Relaxed structures: amorphous Hf52Sr19Si18Zr11 oxide

A learned potential made each cell by melting and quenching, and DFT then relaxed it at 0 K.

A cell of the glass, with its volume free (Hf19O65Si6Sr7Zr4), relaxed in r2SCAN+rVV10:
101
Lattice="11.0946 0 0 0 11.0946 0 0 0 11.0946" pbc="T T T"
O 8.129 6.769 0.031
Si 8.574 2.085 0.249
O 10.071 9.221 0.277
O 0.227 6.893 0.455
O 7.128 1.48 0.649
O 3.386 3.971 0.567
Hf 9.645 5.509 0.564
O 5.253 8.112 0.623
Hf 8.122 8.763 0.551
Hf 1.923 5.482 0.677
O 0.349 4.289 0.929
O 9.681 1.833 1.41
O 2.952 8.898 1.367
O 4.903 0.469 1.632
Sr 6.062 6.125 1.715
Hf 3.302 2.044 1.812
O 6.909 9.893 1.777
O 1.32 1.893 1.968
Hf 4.796 9.413 2.232
O 9.373 4.651 2.421
O 2.452 6.321 2.376
Hf 10.808 3.165 2.536
O 8.309 7.808 2.462
O 0.771 10.041 2.55
Zr 6.758 0.869 2.662
Hf 1.788 8.354 2.96
O 6.4 2.814 3.141
O 3.575 3.543 3.265
O 5.706 7.986 3.347
O 3.146 0.798 3.421
O 8.281 0.087 3.517
Hf 1.221 0.459 3.675
O 11.07 7.505 3.69
Hf 7.555 9.145 3.718
O 3.384 9.234 3.768
O 5.71 10.569 3.926
O 0.957 4.154 3.963
Hf 2.719 5.177 4.211
O 4.853 5.552 4.234
O 10.988 1.9 4.27
Sr 8.805 5.796 4.51
Hf 5.245 3.414 4.564
O 2.09 7.155 4.913
O 9.047 9.335 5.04
Hf 3.92 10.822 5.128
Si 0.45 7.129 5.181
Hf 5.364 7.278 5.328
O 7.285 7.632 5.331
O 1.769 10.663 5.329
O 4.654 1.729 5.368
Sr 9.491 0.512 5.56
O 9.215 3.456 5.604
O 10.995 5.669 5.688
Hf 0.216 3.479 5.903
O 6.658 3.841 5.949
O 4.726 9.028 6.022
O 3.005 4.778 6.13
O 10.9 8.039 6.376
Si 7.941 3.082 6.615
Hf 8.737 8.581 6.799
O 7.74 1.488 6.884
O 1.698 2.363 6.918
O 5.236 6.307 7.082
O 3.742 10.971 7.168
O 8.812 6.618 7.285
O 10.428 1.935 7.405
Sr 1.594 9.307 7.54
O 7.016 9.403 7.601
Sr 4.103 2.209 7.67
O 11.068 4.32 7.704
O 1.596 6.737 7.742
O 9.448 10.263 7.667
Zr 3.379 5.99 7.915
Hf 10.733 6.3 7.893
Hf 5.041 9.746 8.003
Si 0.809 1.654 8.116
O 8.203 3.757 8.073
O 3.896 8.075 8.509
Hf 7.943 0.061 8.594
O 1.195 0.207 8.596
O 5.914 0.513 8.683
Sr 7.109 5.796 8.852
O 3.66 4.28 8.956
Hf 9.921 3.356 9.107
O 10.505 7.908 9.139
O 0.605 2.471 9.551
O 10.093 5.319 9.682
O 8.981 1.455 9.866
O 4.348 10.095 9.976
O 5.239 2.691 10.117
O 7.553 10.025 10.213
O 2.81 6.397 10.295
O 1.472 8.98 10.318
Si 4.464 4.088 10.372
Zr 5.195 0.742 10.646
O 5.511 5.263 10.642
Si 0.039 8.263 10.574
Zr 3.535 8.32 10.572
Sr 0.824 0.316 11.022
O 8.714 3.691 10.961
O 3.241 1.26 11.054

A cell of the glass, with its volume free (Hf18O65Si7Sr7Zr4), relaxed in r2SCAN+rVV10:
101
Lattice="11.5306 0 0 0 11.5306 0 0 0 11.5306" pbc="T T T"
Si 8.413 0.321 0.103
O 4.929 9.821 0.365
Hf 3.174 10.662 0.603
O 9.598 1.296 0.72
Hf 11.124 11.293 0.787
O 8.61 7.542 0.909
Hf 4.346 7.99 1.116
O 10.92 9.226 1.134
O 7.977 10.685 1.161
Sr 2.098 2.421 1.606
O 4.031 4.407 1.553
Hf 10.447 7.154 1.577
O 3.681 0.511 1.912
O 6.102 7.755 1.899
Zr 7.666 8.82 2.143
O 2.954 9.308 2.181
O 3.247 6.741 2.443
O 0.321 11.321 2.589
O 10.377 5.549 2.683
Si 3.328 5.146 2.789
O 0.591 7.615 2.868
O 1.822 4.468 3.019
O 9.482 8.321 3.33
Zr 11.208 9.512 3.365
O 5.636 10.005 3.579
Hf 4.277 0.121 3.852
Hf 2.572 8.273 3.888
Zr 0.285 5.726 4.055
O 2.75 1.615 4.239
O 3.927 4.748 4.236
O 7.193 8.101 4.262
O 4.481 7.745 4.615
Si 5.759 8.789 4.651
O 1.022 9.2 4.79
O 10.428 10.736 4.8
O 5.568 0.979 4.976
O 2.042 6.602 4.971
O 3.362 10.228 4.986
Hf 2.251 3.389 5.099
O 0.345 4.055 5.123
Hf 8.834 7.297 5.267
Sr 1.163 0.053 5.436
O 8.341 5.294 5.539
O 10.71 6.638 5.51
O 8.013 11.073 5.604
Hf 3.865 5.978 5.977
Si 9.434 10.519 6.051
O 5.791 9.222 6.248
O 5.702 5.36 6.26
O 9.377 8.899 6.468
Hf 6.487 0.316 6.64
O 1.281 2.151 6.57
O 3.04 4.331 6.618
Si 7.206 5.418 6.734
O 7.573 7.052 6.941
Sr 10.164 4.331 7.066
Sr 0.537 8.034 7.105
Hf 3.759 9.747 7.057
O 3.369 7.542 7.27
O 1.888 10.171 7.417
O 10.089 11.092 7.444
O 4.698 11.419 7.502
O 7.239 1.757 7.693
O 7.635 4.523 8.012
Si 1.209 2.752 8.061
Hf 6.54 8.365 8.135
O 0.936 4.316 8.167
O 7.325 10.41 8.229
O 2.47 2.054 8.791
O 11.398 2.122 8.843
O 5.622 6.766 8.836
O 10.517 5.918 8.915
O 4.676 9.134 8.855
Hf 9.243 9.893 8.925
Sr 0.989 11.458 9.138
O 1.506 7.374 9.261
Hf 7.101 2.821 9.372
Hf 3.708 7.299 9.428
O 8.146 8.285 9.37
O 11.142 9.263 9.363
O 5.106 2.087 9.453
O 3 5.364 9.828
Hf 0.684 5.517 9.776
Si 3.598 1.866 9.936
Sr 5.654 11.125 9.897
O 8.944 3.308 10.056
Sr 8.218 5.964 10.13
O 3.364 0.324 10.444
O 6.304 4.293 10.55
O 9.478 11.045 10.588
Hf 10.659 2.573 10.7
O 7.334 1.131 10.775
Hf 0.798 8.514 10.806
O 3.286 2.887 11.131
O 0.2 4.087 11.14
Zr 4.444 4.625 11.086
O 2.853 8.485 11.08
O 4.693 6.659 11.253
O 1.217 10.441 11.373
O 0.549 1.312 11.507
O 0.05 6.782 11.487

A cell of the glass, with its volume free (Hf19O65Si6Sr7Zr4), relaxed in r2SCAN+rVV10:
101
Lattice="11.0793 0 0 0 11.0793 0 0 0 11.0793" pbc="T T T"
O 2.15 1.559 0.188
Sr 9.279 3.322 0.237
O 4.118 5.109 0.196
O 6.986 5.641 0.204
O 8.89 10.38 0.261
Hf 2.508 3.707 0.549
O 1.268 10.19 0.497
O 10.564 1.224 0.649
Si 1.012 0.67 0.875
O 1.349 5.405 0.893
O 6.414 10.774 0.86
Zr 5.939 4.16 1.098
Hf 6.231 7.249 1.115
Zr 3.23 9.615 1.206
O 4.431 2.744 1.381
Zr 0.606 7.035 1.777
O 4.916 8.594 1.908
O 2.275 8.07 2.075
Hf 9.73 10.939 2.081
O 3.966 0.042 2.314
O 2.131 2.979 2.429
O 7.272 3.557 2.425
O 10.412 3.939 2.397
O 7.518 8.252 2.404
O 0.826 0.551 2.541
O 5.699 5.778 2.497
O 9.559 6.635 2.489
O 10.234 9.043 2.523
Hf 6.14 10.083 2.747
Si 9.018 8.067 3.062
Hf 3.834 2.045 3.2
O 8.053 10.672 3.156
Hf 0.269 2.47 3.304
O 9.601 1.405 3.478
O 0.818 6.157 3.626
Hf 10.135 5.259 3.943
O 5.894 0.623 3.963
O 4.734 3.515 4.132
Zr 6.57 4.547 4.102
Sr 3.305 6.884 4.17
O 6.133 8.994 4.604
Hf 7.866 1.16 4.679
O 9.009 8.099 4.7
O 1.863 2.494 4.805
O 8.26 5.53 4.753
O 10.64 3.475 4.909
O 3.479 9.291 5.107
O 3.867 1.039 5.205
O 7.254 2.953 5.265
O 5.773 6.042 5.413
Hf 5.082 10.468 5.624
Hf 7.088 7.506 5.748
Si 2.521 1.509 5.927
O 10.808 5.606 6.028
O 2.722 5.189 6.069
O 1.626 7.603 6.085
O 1.528 0.269 6.153
Hf 1.096 4.008 6.23
O 6.93 11.056 6.23
O 9.096 1.15 6.333
Hf 10.531 7.565 6.557
Hf 2.277 9.425 6.646
Sr 4.802 3.929 6.89
O 0.126 9.498 6.94
Sr 9.004 3.944 6.966
O 8.644 7.224 7.096
O 2.721 2.492 7.183
Hf 10.781 0.453 7.301
O 0.126 2.529 7.375
O 6.107 8.282 7.384
O 4.177 10.463 7.457
Hf 2.313 6.408 7.697
Hf 7.709 0.55 7.965
O 3.101 8.3 8.132
O 1.261 4.66 8.196
O 5.995 1.901 8.302
O 6.877 4.409 8.25
O 0.289 7.097 8.33
O 4.168 5.69 8.439
O 9.358 10.681 8.463
O 8.42 2.303 8.847
Hf 4.861 9.042 8.822
O 0.913 0.55 8.907
Hf 1.523 2.49 9.026
Si 6.943 3.018 9.035
Sr 7.692 6.539 9.191
O 6.712 10.489 9.401
O 9.576 5.027 9.554
O 3.263 3.125 9.759
Sr 10.902 9.345 9.812
O 2.341 6.489 9.865
Hf 0.296 5.659 9.967
Si 3.916 6.109 9.998
O 4.923 7.37 10.294
Sr 4.718 1.2 10.471
O 0.673 3.575 10.496
O 3.997 9.93 10.45
O 6.655 2.976 10.631
O 7.234 8.418 10.784
Si 7.38 10.027 10.868
O 10.79 7.283 11.049

A cell of the glass, with its volume free (Hf18O64Si7Sr6Zr4), relaxed in r2SCAN+rVV10:
99
Lattice="10.9458 0 0 0 10.9458 0 0 0 10.9458" pbc="T T T"
O 9.638 3.938 0.263
Sr 0.932 9.926 0.437
Hf 6.055 4.635 0.519
O 9.598 8.236 0.483
O 6.054 8.867 0.692
O 7.432 2.977 0.799
Hf 3.506 2.014 0.852
O 1.64 2.652 0.981
O 9.722 1.12 1.099
Hf 9.984 5.928 1.122
O 7.754 5.858 1.162
Si 2.422 6.317 1.443
Zr 6.398 10.922 1.421
O 0.884 6.864 1.475
Hf 7.787 8.114 1.489
O 3.586 7.456 1.834
O 5.141 1.368 1.935
Hf 9.205 2.86 2.096
O 10.631 4.472 2.426
O 5.575 4.993 2.393
O 2.534 5.073 2.474
O 8.061 9.818 2.455
O 9.085 6.971 2.703
Hf 1.39 3.333 2.767
O 0.302 10.079 2.917
O 7.898 1.372 3.037
O 3.407 2.761 2.971
O 2.596 0.403 3.139
O 6.459 7.598 3.144
O 5.115 10.061 3.068
O 10.694 2.096 3.437
Hf 7.39 5.754 3.432
O 8.137 3.87 3.493
Hf 4.485 8.218 3.513
Hf 9.451 0.029 3.579
Si 1.669 10.244 3.827
Zr 4.307 4.395 3.938
O 2.502 8.803 3.887
Hf 4.452 1.02 3.96
Sr 10.772 7.76 4.13
O 5.56 2.737 4.329
O 3.527 6.267 4.595
Hf 7.442 2.39 4.886
O 1.525 3.601 4.862
O 6.009 5.39 4.877
O 9.408 9.582 4.918
O 8.503 6.372 5.103
O 6.307 0.275 5.217
O 9.212 1.289 5.273
Hf 10.562 2.879 5.447
Sr 7.273 8.734 5.399
O 1.277 10.231 5.394
O 4.626 8.426 5.513
O 3.482 1.343 5.625
O 10.703 5.073 5.767
O 8.691 3.745 5.976
O 3.75 4.224 6.027
Hf 1.911 5.45 5.983
O 1.099 7.361 6.076
Si 9.128 5.331 6.177
Hf 2.635 8.663 6.168
Hf 4.931 6.24 6.413
Si 6.556 0.465 6.821
O 0.586 1.899 6.799
O 6.934 2.029 6.89
Hf 2.506 2.548 6.879
O 3.186 6.855 7.239
O 6.439 7.375 7.181
Sr 10.557 10.507 7.272
O 7.696 10.373 7.448
O 1.74 4.431 7.623
O 8.804 5.79 7.667
O 2.481 9.811 7.734
O 5.636 5.056 7.837
O 5.39 0.125 7.9
O 3.261 1.665 8.463
Sr 5.429 2.818 8.582
Hf 7.079 6.185 8.621
O 10.622 8.46 8.827
Sr 1.396 6.608 8.987
O 5.02 8.853 9.141
Hf 3.637 10.613 9.14
Zr 6.713 9.863 9.263
O 7.948 7.996 9.494
O 8.708 1.954 9.643
O 7.363 4.294 9.641
O 10.518 0.052 9.719
Si 9.576 7.815 9.812
O 10.013 6.244 10.054
O 2.757 8.815 10.232
O 5.737 6.278 10.324
O 5.577 0.242 10.434
Si 8.373 3.321 10.408
Si 9.322 0.673 10.521
Zr 4.334 7.769 10.743
O 8.024 10.618 10.748
O 2.895 0.395 10.868
O 4.622 3.385 10.863
O 2.935 6.095 10.862

A cell of the glass, with its volume free (Hf19O65Si6Sr7Zr4), relaxed in r2SCAN+rVV10:
101
Lattice="11.0949 0 0 0 11.0949 0 0 0 11.0949" pbc="T T T"
Hf 3.624 9.506 0.033
O 5.576 2.649 0.12
O 10.549 3.689 0.335
O 5.744 5.507 0.337
O 8.585 5.63 0.295
O 1.145 5.496 0.418
O 1.638 9.666 0.645
O 5.213 10.829 0.631
O 1.005 1.539 0.817
Hf -0.001 10.895 0.793
Si 8.182 0.373 1.044
O 2.748 3.35 1.044
O 9.056 10.081 0.956
Si 2.163 6.524 1.11
O 9.497 1.385 1.181
Zr 4.662 4.022 1.263
Si 10.029 2.868 1.616
Zr 7.605 5.702 2.024
O 3.299 5.753 2.045
O 3.909 9.078 1.979
O 7.212 7.551 2.183
O 7.19 0.591 2.287
O 8.86 3.739 2.339
O 1.403 7.397 2.297
O 2.897 0.367 2.389
Zr 5.128 0.594 2.438
Hf 2.101 2.141 2.484
O 0.14 10.26 2.733
O 4.45 2.502 2.846
O 5.97 4.635 2.821
O 11.079 2.64 2.876
Hf 2.11 9.42 2.857
Sr 9.131 8.623 3.298
O 8.922 5.969 3.743
Sr 5.37 8.231 3.696
O 0.711 4.896 3.838
Hf 2.293 6.159 3.931
Zr 9.923 4.298 4.114
O 4.803 10.835 4.173
O 2.9 8.021 4.259
O 3.268 4.434 4.423
O 2.046 2.038 4.585
Hf 5.258 4.154 4.633
O 7.264 9.397 4.629
O 1.986 10.382 4.693
Sr 10.913 0.588 4.895
O 9.254 2.445 4.983
Hf 3.352 0.572 5.317
O 5.403 6.038 5.335
O 7.107 3.86 5.504
Hf 1.614 3.794 5.68
O 10.275 8.643 5.739
O 4.666 2.473 5.781
Si 8.045 2.642 6.023
O 1.847 6.025 5.963
O 7.043 1.344 6.115
O 10.659 4.479 6.148
Sr 1.848 8.551 6.374
Hf 6.874 10.005 6.384
O 4.901 8.831 6.563
O 5.035 0.192 6.679
O 8.766 10.623 6.776
Si 5.609 1.706 6.864
O 0.614 2.198 6.867
Sr 9.512 6.655 6.939
Hf 5.638 7.001 7.049
Si 9.988 9.619 7.024
O 2.728 0.05 7.182
O 2.725 3.938 7.216
O 7.329 8.115 7.199
O 0.261 10.472 7.16
O 8.518 2.906 7.55
Hf 10.399 3.451 7.981
O 3.826 6.882 8.029
Hf 2.257 5.612 8.133
Hf 4.205 9.964 8.191
O 0.81 7.1 8.268
Hf 1.138 0.845 8.429
O 5.749 2.245 8.362
O 9.822 8.764 8.416
O 6.209 10.511 8.647
O 6.173 6.008 8.713
O 9.386 5.11 8.837
O 2.477 9.182 9.032
O 0.709 4.564 9.118
O 2.404 2.052 9.362
O 10.91 2.126 9.359
Hf 0.552 8.656 9.537
Sr 7.233 4.097 9.623
O 3.878 0.05 9.784
O 3.303 4.979 9.863
O 5.013 8.52 9.913
Sr 7.725 9.028 9.887
O 0.157 10.659 9.854
Hf 5.668 0.945 10.048
Hf 4.636 6.474 10.007
Hf 1.453 3.232 10.537
Hf 10.384 5.655 10.544
O 7.571 0.607 10.667
O 10.599 7.62 10.832
O 2.971 7.405 11.089

A cell of the glass, with its volume free (Hf19O65Si6Sr7Zr4), relaxed in r2SCAN+rVV10:
101
Lattice="11.0163 0 0 0 11.0163 0 0 0 11.0163" pbc="T T T"
O 10.454 2.69 0.081
Sr 4.705 0.046 0.288
O 5.911 2.073 0.585
O 1.312 1.097 0.662
O 4.686 5.205 0.719
O 7.526 9.93 0.881
O 1.359 6.555 0.971
O 3.902 7.492 1.035
Zr 10.048 1.005 1.205
O 9.512 5.331 1.224
O 1.888 4.153 1.429
Sr 7.236 6.204 1.456
O 2.63 9.766 1.547
O 10.759 10.015 1.524
O 8.299 1.734 1.678
Si 6.76 2.045 1.986
Hf 3.186 5.816 2.152
Si 3.653 8.672 2.166
O 3.6 1.278 2.314
O 5.118 9.338 2.292
Hf 0.128 5.262 2.389
Hf 1.86 0.399 2.586
O 6.557 3.468 2.706
O 8.213 8.046 2.759
O 6.18 0.788 2.902
O 10.983 1.278 2.946
Hf 7.042 9.799 2.889
Hf 10.135 8.865 3.027
O 10.861 7.025 3.206
O 3.063 7.694 3.317
O 10.507 3.89 3.603
O 4.449 5.359 3.633
O 1.861 5.322 3.736
O 8.807 10.303 3.753
O 7.38 5.809 4.019
Hf 4.408 1.078 4.225
O 3.251 10.399 4.192
O 0.549 9.803 4.291
O 1.946 1.53 4.395
Hf 6.074 4.365 4.442
O 6.482 8.749 4.601
Hf 10.991 2.356 4.705
O 4.414 3.018 4.72
O 9.041 1.391 5.037
Hf 7.867 7.447 4.954
O 9.642 8.277 5.114
Zr 2.927 4.34 5.172
Sr 1.011 7.32 5.372
Sr 4.364 8.038 5.439
O 5.848 0.681 5.579
Hf 1.799 10.759 5.631
O 7.27 3.411 5.757
Zr 9.557 10.289 5.797
O 1.23 3.596 5.99
Si 8.468 2.433 6.119
O 5.553 5.351 6.242
O 0.107 0.695 6.262
O 9.824 3.357 6.275
O 3.075 6.006 6.366
O 3.223 0.828 6.596
O 2.501 9.168 6.696
O 7.919 9.999 6.921
O 7.863 7.236 7.095
O 10.878 6.141 7.212
O 3.677 3.85 7.284
Hf 6.449 0.357 7.378
Si 4.379 5.473 7.412
O 10.522 9.263 7.374
O 5.376 9.549 7.356
O 8.037 1.666 7.496
Hf 0.109 4.22 7.655
Sr 7.421 4.843 7.907
O 4.774 7.112 7.918
Hf 3.551 10.102 8.137
Hf 3.125 2.109 8.187
Hf 9.923 7.558 8.345
Hf 6.751 8.407 8.362
O 4.803 0.892 8.606
Sr 10.412 1.13 8.58
O 1.264 2.82 8.725
O 9.587 3.501 8.68
O 5.075 4.961 8.946
O 2.144 0.28 8.958
O 9.027 6.021 9.353
O 6.823 10.376 9.414
O 8.607 8.705 9.529
O 2.616 6.1 9.643
O 0.39 7.543 9.727
O 3.69 8.991 9.782
O 0.442 4.858 10.067
Zr 4.386 7.005 10.058
O 6.328 7.468 10.088
O 3.487 2.766 10.179
O 9.375 0.035 10.402
Si 1.197 6.283 10.385
Si 8.11 10.026 10.385
O 7.265 4.201 10.507
Hf 9.291 4.39 10.484
Hf 5.286 3.747 10.616
Sr 1.202 9.656 10.611
Hf 1.508 2.98 10.896
